Relaxed structures: Mg3Hf on amorphous Al2O3

The learned potential PET-MAD made the oxide and the electrode by melting and quenching. DFT then relaxed the atoms toward forces of 0.1 eV/Å.

A periodic stack of oxide and electrode (Al58Hf13Mg40O87), relaxed in r2SCAN:
198
Lattice="10.5 0 0 0 10.5 0 0 0 28.1173" pbc="T T T"
Al 2.377 5.72 0.004
O 8.814 1.899 0.292
O 0.736 6.208 0.337
Al 1.509 2.499 0.411
O 6.383 6.18 0.486
O 8.79 7.839 0.549
O 3.267 1.925 0.621
O 8.993 5.299 0.581
Al 8.3 9.626 0.576
Al 4.68 0.79 0.66
O 0.138 3.427 1.159
Al 5.067 5.24 1.183
O 0.868 0.818 1.254
Al 7.403 7.217 1.448
O 2.394 8.709 1.448
O 3.442 5.786 1.538
O 6.83 8.837 1.625
Al 10.423 5.124 1.709
O 8.492 0.081 2.119
Al 9.037 1.796 2.063
O 5.662 0.819 2.151
O 5.747 4.494 2.596
O 7.723 2.855 2.67
Al 0.739 0.419 2.938
O 1.088 5.692 2.943
Al 6.796 9.998 2.938
Al 2.776 5.955 3.143
O 7.342 6.497 3.071
Al 2.123 8.863 3.086
Al 7.612 4.616 3.189
Al 6.287 2.001 3.331
O 9.359 4.925 3.281
O 0.336 9.218 3.405
O 10.269 1.759 3.502
O 2.367 0.093 3.654
O 2.762 7.515 3.996
O 3.313 4.623 4.158
O 5.933 8.851 4.207
O 7.039 0.709 4.306
Al 5.135 4.441 4.275
O 5.025 2.648 4.376
Al 0.065 5.55 4.407
Al 6.566 7.203 4.489
O 6.987 4.282 4.844
O 5.225 6.119 4.967
Al 10.418 8.799 5.103
Al 0 2.422 5.171
O 0.731 4.115 5.286
O 0.355 7.057 5.302
Al 2.353 0.253 5.447
Al 2.492 4.327 5.729
O 4.098 0.406 5.839
Al 2.275 7.593 5.777
Al 5.168 9.456 5.764
O 9.017 9.614 5.772
O 1.3 1.537 5.942
O 8.879 2.24 5.854
O 1.535 9.22 5.859
Al 7.742 0.708 5.982
Al 4.762 2.071 6.043
O 7.468 7.262 5.989
Al 7.602 3.428 6.269
O 4.038 8.191 6.3
O 2.792 5.969 6.406
O 6.449 2.102 6.62
O 3.456 3.137 6.582
Al 4.514 6.508 6.559
O 6.609 9.855 6.722
Al 8.024 8.745 7.024
O 8.145 4.639 7.406
Al 7.37 6.22 7.499
O 5.62 6.17 7.839
Mg 1.973 2.354 7.962
O 8.209 7.529 8.307
Mg 9.635 4.052 8.713
Mg 6.678 0.335 9.288
Mg 9.852 0.639 9.252
Mg 1.827 5.451 9.691
Mg 4.744 6.597 9.652
Mg 8.623 8.213 10.08
Mg 3.03 0.546 10.287
Hf 0.935 2.808 10.746
Mg 3.99 3.698 10.849
Mg 1.378 8.18 10.766
Mg 8.07 3.027 11.127
Mg 5.74 8.824 11.547
Mg 9.887 5.51 11.628
Mg 6.615 5.742 11.965
Mg 8.253 0.186 12.072
Mg 5.392 1.226 12.199
Mg 0.725 0.038 12.399
Mg 3.612 6.739 12.578
Mg 2.73 2.085 13.056
Mg 8.34 7.902 13.225
Mg 10.065 2.58 13.432
Mg 1.568 4.771 13.6
Hf 0.765 7.77 13.921
Mg 3.266 9.49 13.918
Mg 4.686 4.166 13.997
Mg 7.184 2.256 14.268
Mg 8.593 5.181 14.43
Hf 6.303 9.71 14.48
Mg 6.013 6.747 14.923
Hf 9.287 10.415 14.95
Hf 1.325 0.997 15.507
Mg 4.372 1.402 15.518
Hf 3.116 6.695 15.631
Mg 9.371 2.826 16.29
Hf 0.349 5.943 16.298
Mg 2.535 3.681 16.365
Hf 8.301 8.21 16.45
Mg 6.037 3.646 16.707
Hf 1.254 8.779 16.697
Hf 4.426 9.228 16.918
Hf 7.093 0.526 16.954
Mg 8.24 5.363 17.54
Hf 9.865 0.208 17.848
Mg 5.484 6.476 17.909
Hf 2.439 0.725 18.083
Mg 0.535 3.392 18.66
Mg 2.436 6.635 18.655
Mg 9.933 7.502 18.891
Mg 4.005 3.641 19.038
Mg 8.021 2.628 19.244
Mg 7.159 8.998 19.21
Mg 5.316 0.946 19.283
Al 6.81 5.396 20.138
O 1.993 5.895 20.517
O 7.771 4.057 20.813
O 9.712 7.169 20.835
O 4.209 3.771 21.024
O 5.842 1.373 21.172
O 6.79 6.755 21.348
O 7.611 9.185 21.252
Al 3.273 5.176 21.519
Al 0.595 6.33 21.534
Al 9.198 3.602 21.779
Al 8.332 7.644 21.823
Al 6.608 10.447 21.955
Al 5.145 2.726 22.15
O 10.396 4.841 22.311
O 3.978 6.599 22.349
Al 5.452 7.541 22.336
O 5.152 9.344 22.531
O 2.466 4.697 23.012
O 1.156 7.22 22.952
O 4.18 1.613 23.27
O 7.218 0.603 23.378
O 9.021 2.934 23.368
O 5.761 3.841 23.353
O 8.809 7.278 23.521
Al 0.891 4.373 23.743
Al 4.298 10.328 23.727
Al 2.64 6.396 23.812
O 6.187 7.007 23.834
Al 8.155 1.725 24.218
Al 5.678 5.303 24.246
O 2.588 0.136 24.353
Al 2.787 1.945 24.363
O 1.222 2.731 24.406
Al 10.403 7.116 24.413
O 3.065 8.018 24.764
O 4.071 5.688 24.946
O 1.05 5.76 24.865
Al 7.623 7.196 25.001
O 0.208 8.86 24.972
O 9.487 0.919 25.193
Al 1.898 9.263 25.205
O 5.173 10.46 25.286
O 7.724 8.97 25.505
Al 5.373 1.68 25.607
O 7.069 2.056 25.614
O 6.881 5.514 25.595
Al 0.062 2.262 25.701
O 3.806 2.521 25.703
Al 9.302 9.715 25.719
Al 4.184 7.15 25.872
O 9.273 6.86 25.987
O 9.847 3.641 26.373
O 5.654 7.821 26.386
Al 6.172 9.46 26.446
O 1.069 1.589 26.998
O 1.966 9.511 26.973
Al 6.537 5.031 27.207
Al 7.279 1.843 27.428
Al 3.858 3.072 27.421
O 3.207 7.075 27.351
O 5.408 1.853 27.494
O 9.722 9.84 27.472
O 7.159 10.49 27.565
O 7.369 3.63 27.703
O 4.869 4.498 27.7
Al 9.676 6.653 27.674
Al 0.775 0.03 27.793
O 2.327 3.992 27.756
Al 9.153 3.637 27.94
O 4.554 9.756 27.978
Al 3.16 8.73 28.058

A periodic stack of oxide and electrode (Al58Hf13Mg40O87), relaxed in r2SCAN:
198
Lattice="10.5 0 0 0 10.5 0 0 0 28.2417" pbc="T T T"
O 9.964 1.009 0.024
O 2.35 1.722 0.318
O 7.218 2.576 0.297
O 6.866 7.634 0.568
Al 8.309 1.272 0.828
O 2.214 9.738 0.849
Al 2.168 7.901 0.951
Al 0.349 9.929 1.006
O 5.159 3.654 1.119
Al 6.941 4.267 1.142
O 4.095 7.927 1.117
O 0.252 3.204 1.188
Al 1.429 4.702 1.333
Al 2.428 0.77 1.769
O 0.459 8.274 1.755
O 2.183 6.359 1.865
O 10.37 5.382 2.083
O 6.503 5.674 2.284
Al 7.208 7.278 2.325
O 8.609 0.825 2.448
Al 9.685 3.809 2.414
O 0.817 0.521 2.489
Al 4.146 3.292 2.517
O 7.951 3.819 2.529
O 2.617 4.094 2.538
Al 0.028 6.956 2.819
O 3.7 1.526 2.854
Al 4.392 8.035 2.855
O 8.768 7.308 3.205
O 6.118 8.423 3.156
Al 9.963 1.096 3.481
Al 2.565 5.589 3.591
Al 6.815 4.604 3.816
O 3.632 9.375 3.79
O 10.034 2.855 3.858
O 5.087 3.916 3.923
O 4.051 6.618 3.905
O 1.172 6.563 4.178
Al 4.173 0.556 4.257
O 5.947 0.48 4.645
Al 6.377 9.245 4.747
O 6.808 6.147 4.863
O 7.438 3.333 5.037
O 2.547 4.232 5.043
O 9.303 5.337 5.043
Al 8.512 6.908 5.014
O 9.826 0.374 5.096
Al 9.191 3.663 5.235
Al 5.178 6.627 5.353
O 7.864 8.695 5.401
Al 4.22 3.969 5.562
Al 6.576 1.917 5.654
O 5.124 8.373 5.726
Al 3.422 8.991 5.651
O 3.405 0.267 5.856
Al 1.004 6.812 5.925
O 10.005 7.712 5.865
Al 9.418 9.343 5.956
O 4.923 2.44 6.124
Al 1.44 3.8 6.447
O 2.419 7.806 6.37
O 10.274 2.917 6.466
O 4.52 5.464 6.452
Al 9.572 1.263 6.744
O 7.779 1.351 6.783
O 1.306 5.461 7.011
Al 3.837 1.428 7.262
O 2.462 2.646 7.287
O 9.756 10.154 7.468
Mg 3.054 6.32 7.841
Mg 7.187 0.735 8.611
Mg 2.038 2.241 9.235
Mg 5.948 5.938 9.16
Mg 9.595 9.496 9.316
Mg 4.645 0.885 10.01
Mg 7.406 3.405 10.06
Mg 1.063 7.222 10.167
Mg 3.918 4.212 10.381
Mg 6.554 8.581 10.516
Mg 10.162 1.661 10.763
Mg 8.827 6.246 10.801
Mg 2.132 9.86 10.838
Hf 3.812 7.183 11.381
Mg 0.934 4.562 11.485
Hf 7.661 0.551 11.666
Hf 10.005 8.827 12.104
Mg 6.327 5.617 12.175
Hf 2.344 1.986 12.284
Mg 5.521 2.629 12.384
Hf 4.795 10.029 12.747
Hf 8.629 3.384 12.796
Hf 3.545 4.699 13.273
Hf 1.586 6.811 13.514
Hf 7.314 8.748 13.521
Hf 9.879 0.898 13.709
Mg 8.995 6.124 13.819
Mg 2.106 9.827 13.921
Hf 4.65 7.291 14.334
Hf 0.888 3.57 14.381
Mg 6.89 1.322 14.487
Hf 6.26 4.568 14.948
Mg 3.712 2.045 15.051
Mg 10.128 8.61 15.142
Mg 8.897 3.05 15.975
Mg 3.108 5.238 16.047
Mg 5.21 9.799 15.959
Mg 7.432 7.349 16.231
Mg 0.873 0.697 16.392
Mg 10.446 5.745 16.406
Mg 2.41 8.265 16.426
Mg 8.295 10.332 16.68
Mg 6.119 2.276 17.227
Mg 1.345 3.327 17.59
Mg 4.878 7.051 17.711
Mg 3.519 0.867 18.118
Mg 7.419 5.03 18.101
Mg 10.189 8.331 18.195
Mg 1.974 6.078 18.846
Mg 7.272 8.46 19.213
Mg 2.337 9.016 19.54
Mg 9.942 4.534 19.759
Mg 5.577 3.595 19.974
Al 3.407 0.651 20.929
O 4.828 2.039 21.162
O 7.763 8.612 21.164
O 7.626 0.998 21.317
O 2.218 9.82 21.355
O 10.161 3.496 21.461
O 4.821 4.504 21.601
O 10.055 0.783 21.692
Al 8.963 2.191 21.747
O 2.4 2.044 21.764
Al 8.68 10.008 21.836
O 4.816 10.171 21.937
Al 5.994 1.008 21.989
Al 3.789 3.156 22.153
Al 7.431 7.271 22.238
Al 0.801 10.175 22.244
Al 1.173 3.209 22.315
O 5.588 7.316 22.346
O 10.104 8.909 22.548
O 7.334 5.444 22.641
O 2.403 4.451 22.678
Al 5.538 5.583 22.695
Al 4.715 8.751 22.941
O 8.475 2.7 23.436
O 6.198 1.588 23.614
O 8.265 10.239 23.581
Al 8.249 4.438 23.819
O 8.04 7.61 23.853
O 1.17 0.075 23.977
O 0.748 2.866 24.044
O 4.049 3.024 23.954
O 3.297 8.672 24.057
Al 3.286 4.592 24.198
Al 9.332 8.825 24.183
O 4.83 5.507 24.358
O 5.67 9.066 24.433
Al 7.819 1.228 24.465
O 9.673 5.06 24.674
Al 1.804 9.17 24.838
Al 0.515 1.384 24.962
Al 5.192 2.086 25.006
O 0.343 8.239 25.135
Al 0.575 4.188 25.211
Al 7 8.212 25.155
O 7.358 4.508 25.379
O 2.139 5.066 25.443
O 9.4 0.96 25.541
Al 4.248 9.509 25.476
O 4.11 0.798 25.55
O 6.686 1.22 25.928
O 8.368 9.024 25.9
Al 5.728 5.202 25.953
O 6.616 6.878 26.273
O 2.617 9.606 26.347
O 1.506 1.698 26.353
O 5.16 3.471 26.387
Al 8.84 4.759 26.453
O 10.222 3.635 26.697
Al 0.192 7.702 26.833
O 5.288 9.084 26.945
Al 2.971 0.832 27.045
O 9.418 6.492 26.982
Al 9.11 10.336 26.953
Al 2.679 5.664 27.088
O 4.42 6.121 27.135
Al 6.138 0.139 27.232
O 1.748 7.15 27.53
Al 7.813 6.808 27.606
O 10.269 9.168 27.684
Al 0.781 2.522 27.872
Al 5.503 2.656 27.936
O 7.647 5.065 27.939
O 4.805 1.052 27.977
O 2.004 4.362 27.973
Al 5.175 7.6 27.962
O 7.661 10.445 28.067

A periodic stack of oxide and electrode (Al58Hf13Mg40O87), relaxed in r2SCAN:
198
Lattice="10.5 0 0 0 10.5 0 0 0 28.0878" pbc="T T T"
O 8.516 8.165 0.076
O 6.435 10.404 0.235
O 0.904 0.882 0.388
O 5.886 7.299 0.469
O 8.528 1.942 0.555
Al 6.668 5.756 0.672
Al 6.877 8.713 0.703
Al 9.612 6.974 0.839
Al 2.558 1.079 1.115
Al 3.642 5.969 1.164
Al 10.083 1.635 1.342
O 5.15 4.86 1.264
Al 2.088 8.586 1.436
Al 7.364 0.815 1.611
O 8.12 6.224 1.744
O 0.623 7.557 1.71
O 3.244 2.539 1.811
O 6.178 2.037 2.069
Al 4.927 3.211 2.17
O 2.385 5.108 2.167
O 3.37 7.538 2.186
O 7.149 9.411 2.331
O 2.302 10.189 2.258
O 9.11 0.601 2.443
O 0.428 2.789 2.382
Al 1.233 6.239 2.898
O 10.209 5.43 3.07
Al 2.39 3.372 3.158
Al 8.556 5.88 3.398
O 4.221 3.88 3.674
Al 10.164 3.635 3.79
Al 2.129 0.047 4.026
Al 3.657 7.721 4.012
Al 7.106 8.832 3.971
Al 9.395 0.489 4.141
O 2.63 1.713 4.25
O 8.411 4.337 4.281
O 1.746 7.171 4.303
O 5.555 8.045 4.304
O 8.182 7.325 4.362
O 1.311 4.058 4.463
O 3.254 9.343 4.674
O 0.446 10.172 4.663
O 9.811 2.085 4.754
O 7.82 10.36 4.85
Al 4.479 4.662 5.208
O 3.982 6.38 5.226
O 5.461 1.836 5.398
Al 3.757 1.891 5.685
O 6.089 5.156 5.78
Al 7.621 4.231 5.897
Al 5.5 7.156 5.902
Al 6.855 1.067 6.029
Al 1.227 7.212 6.011
O 3.384 3.631 6.204
Al 1.667 4.12 6.185
Al 8.531 7.15 6.154
O 10.058 7.971 6.224
Al 0.277 9.617 6.404
Al 9.71 2.086 6.547
O 7.934 2.53 6.46
Al 3.372 9.486 6.503
O 3.172 0.656 6.733
O 7.009 7.77 6.716
O 8.584 5.48 6.825
O 1.239 5.699 6.818
O 1.789 8.733 6.794
O 0.37 3.272 7.009
O 4.693 8.437 6.979
O 9.963 0.447 7.206
O 6.613 0.125 7.479
Mg 10.261 4.89 8.034
Al 6.198 8.941 7.958
Mg 7.587 5.694 8.813
Mg 9.405 0.413 9.245
Mg 6.4 1.059 9.317
Mg 4.928 3.877 9.573
Mg 8.01 8.352 10.322
Mg 1.445 3.57 10.354
Mg 3.63 1.245 10.744
Mg 10.348 6.24 10.79
Mg 5.228 9.041 10.851
Hf 8.582 3.465 10.954
Mg 6.217 5.906 11.401
Mg 0.271 1.276 11.671
Hf 7.747 0.569 12.176
Mg 2.312 9.448 12.231
Mg 5.714 2.838 12.259
Mg 3.413 4.807 12.296
Mg 9.932 8.938 12.517
Mg 0.364 3.859 13.201
Mg 8.725 5.818 13.164
Hf 6.976 8.246 13.299
Hf 4.976 0.034 13.471
Mg 2.594 1.813 13.636
Mg 1.16 6.764 13.77
Mg 4.113 7.642 13.768
Hf 8.015 3.002 14.082
Hf 5.969 5.342 14.303
Mg 10.287 0.838 14.42
Hf 7.418 0.074 15.189
Mg 2.84 4.45 15.213
Mg 9.37 8.211 15.234
Hf 1.971 9.328 15.32
Mg 5.238 2.397 15.355
Mg 10.465 3.334 16.238
Hf 8.227 5.373 16.188
Hf 6.425 7.706 16.162
Hf 4.652 10.081 16.411
Mg 3.56 7.056 16.61
Hf 2.352 1.444 16.706
Mg 0.76 6.729 16.934
Mg 5.203 4.67 17.119
Mg 10.241 10.368 17.199
Mg 7.853 2.76 17.742
Mg 2.285 4.019 18.14
Mg 8.717 7.887 18.116
Mg 7.299 10.388 18.198
Hf 2.479 9.501 18.428
Mg 4.608 1.575 18.599
Mg 5.228 8.415 18.982
Mg 10.051 5.028 19.126
Mg 6.934 5.689 19.094
Mg 0.62 1.794 19.346
Mg 2.797 6.454 19.419
Al 8.784 9.641 20.565
O 9.849 0.655 20.757
Al 8.36 1.916 20.783
O 0.041 8.786 20.855
O 9.609 5.795 20.976
O 6.9 5.845 21.104
O 2.625 10.03 21.141
O 7.488 0.333 21.295
O 4.892 1.177 21.259
O 7.05 3.231 21.276
O 3.269 6.327 21.321
Al 3.406 8.254 21.335
O 5.394 8.631 21.296
O 1.44 1.742 21.462
Al 0.814 10.291 21.495
Al 3.141 1.299 21.722
O 9.411 3.172 21.72
O 3.735 3.367 21.729
Al 8.251 4.68 21.654
Al 9.835 7.41 21.657
Al 5.442 2.832 21.819
Al 6.676 7.42 21.81
O 8.241 8.243 21.787
Al 5.913 10.309 21.834
Al 2.989 4.887 22.288
Al 0.501 2.918 22.399
O 1.225 4.549 22.714
O 0.27 7.232 23.208
O 3.135 8.057 23.166
O 0.854 9.944 23.256
O 8.612 5.363 23.353
O 3.139 1.086 23.523
O 6.145 7.149 23.524
O 5.59 2.646 23.574
Al 10.45 5.545 23.601
O 5.59 10.27 23.555
O 3.944 5.258 23.827
O 0.527 2.257 24.039
Al 4.351 7.006 24.006
Al 1.519 8.35 24.05
Al 1.602 0.656 24.34
Al 4.713 1.269 24.377
Al 7.362 6.117 24.467
Al 5.028 3.989 24.642
Al 5.714 9.324 25.1
O 6.316 4.968 25.168
O 0.151 4.977 25.263
O 4.022 2.77 25.445
O 2.084 9.56 25.382
O 1.83 7.044 25.464
O 4.484 7.996 25.51
Al 0.384 3.104 25.63
O 8.541 6.682 25.703
O 7.247 9.018 25.724
O 4.978 0.255 25.839
O 1.453 1.387 26.053
O 9.286 3.328 26.401
Al 8.705 8.437 26.371
O 10.127 9.415 26.413
Al 9.165 5.195 26.549
Al 2.928 8.048 26.47
Al 2.838 2.43 26.641
O 1.761 3.84 26.711
Al 1.462 5.683 26.653
Al 1.08 10.206 26.9
O 6.305 2.414 27.027
Al 5.421 0.998 27.357
Al 7.841 3.006 27.418
O 7.735 4.799 27.694
O 10.382 5.963 27.652
O 2.884 6.417 27.666
O 3.636 1.3 27.791
O 2.263 9.073 27.838

A periodic stack of oxide and electrode (Al58Hf13Mg40O87), relaxed in r2SCAN:
198
Lattice="10.5 0 0 0 10.5 0 0 0 27.8214" pbc="T T T"
O 7.707 3.04 0.136
Al 7.467 6.922 0.311
O 7.917 0.44 0.434
Al 4.631 5.146 0.369
O 5.743 6.45 0.495
O 5.065 3.373 0.591
O 2.926 5.305 0.883
O 4.279 0.754 1.074
O 3.563 8.517 1.055
O 0.407 6.27 1.228
Al 1.951 7.527 1.16
Al 0.555 2.031 1.318
O 6.807 8.649 1.254
Al 2.661 10.141 1.314
Al 6.596 3.197 1.544
O 1.325 3.465 1.839
Al 5.142 8.088 1.785
O 8.25 6.769 1.945
O 1.24 9.059 1.942
Al 8.242 0.761 2.091
O 1.862 1.069 2.067
O 6.683 1.609 2.435
O 9.602 1.877 2.376
Al 1.85 5.073 2.417
Al 5.093 0.821 2.649
O 6.59 4.511 2.599
Al 9.813 6.264 2.617
O 8.982 9.768 2.574
Al 7.943 8.371 2.733
O 2.357 6.797 2.805
O 5.112 9.61 2.967
Al 2.435 2.49 3.126
O 5.215 7.045 3.221
Al 0.16 9.196 3.383
O 3.02 4.167 3.475
O 0.284 5.17 3.598
O 4.019 1.734 3.698
O 9.634 7.687 3.712
Al 6.193 5.691 3.798
Al 10.089 1.643 4.065
O 1.167 2.315 4.387
Al 2.867 7.316 4.38
O 7.238 8.463 4.411
O 0.002 10.498 4.539
Al 5.557 9.105 4.612
O 1.5 8.483 4.831
O 8.595 1.522 4.965
O 7.548 5.888 5.013
Al 3.549 4.514 5.123
O 5.202 5.024 5.142
O 5.704 0.288 5.3
Al 0.676 5.224 5.324
Al 8.562 7.374 5.291
O 3.981 8.473 5.261
O 2.4 5.875 5.389
Al 4.393 1.683 5.517
Al 7.083 1.342 5.894
O 5.953 2.683 5.985
O 3.223 3.052 6.02
O 10.152 6.475 6.021
Al 9.474 0.167 6.136
O 2.93 0.648 6.053
Al 1.615 2.149 6.136
Al 2.67 9.435 6.064
O 9.373 8.82 6.224
Al 6.581 4.511 6.264
Al 0.437 8.02 6.286
O 0.532 3.813 6.359
O 0.297 1.154 6.936
O 7.956 0.408 7.085
O 8.07 3.976 7.108
O 1.695 8.634 7.327
Al 9.746 3.9 7.618
Mg 7.304 9.866 8.562
Mg 0.257 1.402 8.943
Mg 5.611 7.185 8.936
Mg 7.357 4.58 9.008
Mg 1.632 8.428 9.283
Mg 4.24 0.071 9.625
Mg 0.051 4.618 10.144
Mg 8.504 6.953 10.638
Mg 2.848 2.705 10.675
Mg 6.596 1.817 10.947
Mg 9.269 9.948 10.921
Mg 2.661 5.596 11.266
Mg 1.599 0.094 11.371
Hf 6.466 9.227 11.404
Mg 3.608 8.325 11.498
Mg 9.666 2.203 11.89
Mg 5.728 6.321 12.025
Mg 0.548 7.768 12.248
Hf 4.387 0.581 12.727
Mg 4.688 3.606 13.038
Mg 7.7 4.299 13.056
Mg 0.021 5.165 13.404
Hf 7.238 0.53 13.659
Mg 1.868 2.151 13.68
Hf 8.079 7.806 13.826
Hf 10.225 10.313 13.779
Hf 5.299 8.701 14.086
Hf 2.392 9.233 14.108
Mg 2.848 6.203 14.346
Mg 9.588 2.549 14.799
Hf 5.799 5.833 15.07
Hf 0.168 7.939 15.587
Mg 6.692 2.898 15.782
Mg 3.633 3.227 15.785
Hf 8.614 5.555 15.832
Mg 4.785 0.462 15.935
Mg 0.985 4.613 16.201
Hf 8.678 10.369 16.184
Hf 1.289 0.352 16.32
Hf 6.759 7.973 16.665
Mg 3.51 8.273 16.666
Mg 9.217 2.768 17.568
Mg 3.719 5.531 17.688
Mg 6.729 5.192 18.027
Mg 1.882 2.789 18.381
Mg 8.998 8.115 18.416
Mg 4.909 2.714 18.562
Mg 9.896 5.363 18.698
Mg 10.267 0.287 18.823
Mg 1.429 7.794 18.832
Mg 3.567 0.063 19.005
Mg 7.027 0.488 19.171
Mg 5.987 7.904 19.919
O 9.166 5.477 20.556
O 10.397 0.304 20.802
O 2.782 0.257 20.877
Al 10.137 6.997 20.966
O 7.722 1.366 21.144
O 1.369 8.102 21.057
Al 1.299 9.883 21.274
Al 3.518 1.663 21.644
Al 9.384 1.371 21.707
O 4.98 2.756 21.753
O 10.164 3.023 21.895
Al 8.988 4.391 21.863
O 6.21 7.56 21.868
Al 6.626 2.318 22.12
O 2.608 3.176 22.095
O 0.81 5.767 22.052
O 9.257 7.871 22.217
O 3.501 5.819 22.308
Al 2.226 7.078 22.322
Al 1.121 3.99 22.418
O 7.475 3.786 22.459
Al 4.162 4.164 22.602
O 3.634 8.282 22.621
Al 7.658 7.944 22.84
Al 4.877 6.944 22.933
O 1.391 10.118 23.044
O 5.591 5.213 23.25
O 3.835 0.816 23.305
O 9.212 0.688 23.404
O 9.125 5.206 23.448
Al 3.1 9.696 23.488
O 6.418 1.569 23.768
Al 7.347 5.122 23.803
O 1.478 7.311 23.924
Al 0.116 6.079 23.954
O 7.044 9.241 23.971
Al 0.237 0.25 24.179
Al 7.623 0.359 24.241
O 0.916 4.343 24.151
O 7.436 6.853 24.21
O 4.253 3.517 24.339
Al 4.752 1.834 24.446
O 4.985 6.98 24.835
O 0.859 1.673 25.122
Al 5.001 5.093 25.074
O 2.959 9.228 25.17
Al 6.47 7.969 25.286
Al 0.312 3.364 25.466
O 6.742 4.585 25.494
O 10.298 6.826 25.546
Al 1.25 8.095 25.541
O 0.383 9.734 25.621
O 7.91 0.442 25.943
O 9.117 3.071 25.905
O 4.522 1.204 26.102
Al 3.951 9.95 26.405
O 3.979 4.954 26.526
O 5.572 9.296 26.464
Al 1.085 0.624 26.572
Al 8.017 4.249 26.669
O 7.643 8.041 26.726
O 0.763 4.56 26.772
Al 8.607 1.643 27.074
Al 0.003 6.187 27.191
O 1.493 7.452 27.215
O 2.514 2.626 27.306
Al 2.423 4.359 27.254
Al 7.151 9.67 27.289
O 8.673 5.681 27.43
O 2.454 10.402 27.374
O 10.386 1.398 27.635
Al 4.099 2.023 27.656
